Relaxed point defects in Hf2Ta4Rh7Sb7 (P1)

Each is one defect in a periodic cell, named by the atoms that it adds and removes. Nearby atoms may have rearranged, and its site needn't be the most stable one. Unless it was free, the lattice is the bulk crystal's, which may come from another functional.

One interstitial He atom (HeHf2Rh7Sb7Ta4), relaxed in r2SCAN with the lattice free:
21
Lattice="1.2565 1.4951 -7.321 1.2657 -7.4707 0.0033 -5.0607 -5.9732 -7.3242" pbc="T T T"
Rh -1.254 -10.307 -12.658
Ta -2.545 -8.068 -12.565
Rh -1.294 -6.574 -10.742
Ta -2.564 -4.224 -10.482
Sb -3.817 -6.994 -9.871
Sb 0.037 -5.129 -8.891
Rh -1.339 -2.738 -8.69
Ta -1.303 -7.907 -8.362
Sb -2.577 -10.823 -7.857
Rh -3.668 -8.475 -7.586
Sb 0.027 -1.182 -6.873
Rh -0.225 -6.469 -6.517
Hf -1.294 -4.012 -6.305
Sb -2.704 -6.764 -5.783
Sb 1.251 -4.872 -4.883
Rh 0.022 -2.439 -4.491
Ta -0.03 -7.623 -4.243
Sb -1.23 -10.362 -3.647
Rh 1.273 -6.124 -2.602
Hf 0.027 -3.834 -2.144
He 1.223 -7.468 -0.048
